Relaxed point defects in MgInBO4 (Pnma)

Each is one defect in a periodic cell, named by the atoms that it adds and removes. Nearby atoms may have rearranged, and its site needn't be the most stable one. Unless it was free, the lattice is the bulk crystal's, which may come from another functional.

One O vacancy (B16In16Mg16O63), relaxed in r2SCAN:
111
Lattice="0 -5.9997 -9.1236 0 0 -18.2472 10.2492 11.9994 9.1236" pbc="T T T"
O 0.877 -4.435 -24.014
O 1.622 -3.295 -21.553
B 0.911 -4.492 -20.901
In 2.289 -1.488 -20.621
O 0.928 -4.492 -19.474
O 0.458 -1.496 -19.534
O 3.589 -0.32 -19.318
O 6.054 1.502 -19.298
Mg 0.006 -5.983 -18.244
Mg 0.023 -2.983 -18.239
In 2.832 1.347 -18.233
B 6.042 1.503 -17.868
O 4.685 1.502 -17.219
O 6.743 2.699 -17.213
O 1.63 -3.3 -16.986
B 0.918 -4.46 -16.345
In 2.191 -1.205 -16.328
Mg 5.129 3 -15.96
O 0.462 -1.455 -14.966
O 0.915 -4.494 -14.91
O 8.632 5.72 -14.93
O 3.508 -0.259 -14.738
O 6.06 1.499 -14.735
O 3.506 3.32 -14.714
O 5.588 4.504 -14.703
B 4.233 4.509 -14.058
In 2.9 1.512 -13.757
Mg 0.005 -5.98 -13.687
Mg 0.033 -2.979 -13.705
Mg 10.237 6.001 -13.664
In 7.389 4.502 -13.584
B 6.046 1.492 -13.306
O 4.688 1.496 -12.659
O 6.759 2.685 -12.663
O 6.748 6.325 -12.671
O 4.225 4.492 -12.637
O 1.613 -3.308 -12.41
O 1.614 0.324 -12.441
O 9.792 7.513 -12.405
B 0.913 -4.505 -11.777
In 2.268 -1.502 -11.499
Mg 5.151 2.99 -11.415
Mg 5.152 6 -11.431
In 7.984 7.509 -11.293
O 0.461 -1.48 -10.398
O 8.64 5.699 -10.372
O 8.639 9.319 -10.371
O 0.902 -4.514 -10.323
O 6.056 1.485 -10.177
O 3.556 3.304 -10.162
O 5.65 4.487 -10.202
O 3.495 -0.327 -10.137
B 4.306 4.491 -9.53
Mg 0.012 -2.992 -9.192
In 2.871 1.518 -9.218
Mg 10.245 11.982 -9.132
In 7.388 4.501 -9.012
B 6.035 1.494 -8.748
O 4.677 1.495 -8.115
O 6.756 2.679 -8.095
O 4.355 4.501 -8.115
O 6.767 6.322 -8.096
O 1.614 0.32 -7.873
O 9.796 7.519 -7.859
O 9.331 10.535 -7.899
O 1.564 -3.284 -7.805
B 0.707 -4.127 -7.072
In 2.281 -1.43 -6.916
Mg 5.073 3.027 -6.868
Mg 5.125 0.007 -6.84
Mg 5.151 5.994 -6.842
In 8.006 7.516 -6.737
B 9.366 10.527 -6.463
O 0.464 -1.503 -5.815
O 8.638 5.684 -5.82
O 8.649 9.33 -5.816
O 3.526 -0.284 -5.571
O 6.019 1.519 -5.615
O 3.457 3.368 -5.639
O 5.561 4.5 -5.577
B 4.163 4.504 -4.972
In 2.868 1.565 -4.687
In 7.356 4.502 -4.474
B 6.018 1.519 -4.183
O 4.662 1.505 -3.55
O 6.727 2.703 -3.526
O 4.167 4.501 -3.522
O 6.745 6.302 -3.527
O 1.624 0.319 -3.303
O 9.801 7.51 -3.292
O 9.331 10.514 -3.335
Mg 5.085 2.981 -2.259
Mg 5.118 5.982 -2.272
In 7.998 7.502 -2.183
B 9.345 10.518 -1.906
O 8.643 9.314 -1.255
O 8.636 5.701 -1.24
O 3.469 3.262 -0.964
O 5.555 4.474 -1.006
B 4.191 4.466 -0.358
In 7.371 4.497 0.097
O 6.743 6.301 1.035
O 4.198 4.499 1.076
O 9.35 10.482 1.229
O 9.837 7.498 1.3
In 7.936 7.501 2.421
B 9.351 10.503 2.662
O 8.648 9.299 3.315
Mg 10.221 9.054 4.645
O 9.311 10.519 5.791
B 9.341 10.507 7.221
